Relaxed surfaces of PtCdO4H2 (C2/m)

Miller indices refer to the conventional cell with roughly a = 9.2 Å, b = 3.2 Å, c = 5.8 Å, beta = 99.5°. A slab's termination, or an adsorbate's site, needn't be the most stable one. Unless it was free, the lattice is the bulk crystal's, which may come from another functional.

A (100) slab (3 Cd, 6 H, 12 O and 3 Pt atoms), relaxed in r2SCAN+rVV10:
24
Lattice="3.183 0 0 0 5.8412 0 0 0 27.6681" pbc="T T F"
H 0 4.451 7.215
O 0 4.215 8.148
O 1.591 0.881 8.319
Pt 0 0.054 9.275
Cd 1.591 2.94 9.276
O 1.591 5.017 10.218
O 0 1.725 10.365
H 0 1.573 11.376
H 1.591 5.033 11.743
O 1.591 4.896 12.756
O 0 1.576 12.875
Pt 1.591 0.75 13.834
Cd 0 3.671 13.834
O 0 5.766 14.793
O 1.591 2.446 14.912
H 1.591 2.308 15.925
H 0 5.768 16.292
O 0 5.616 17.303
O 1.591 2.324 17.45
Pt 0 1.446 18.393
Cd 1.591 4.401 18.392
O 1.591 0.619 19.349
O 0 3.127 19.52
H 0 2.89 20.453
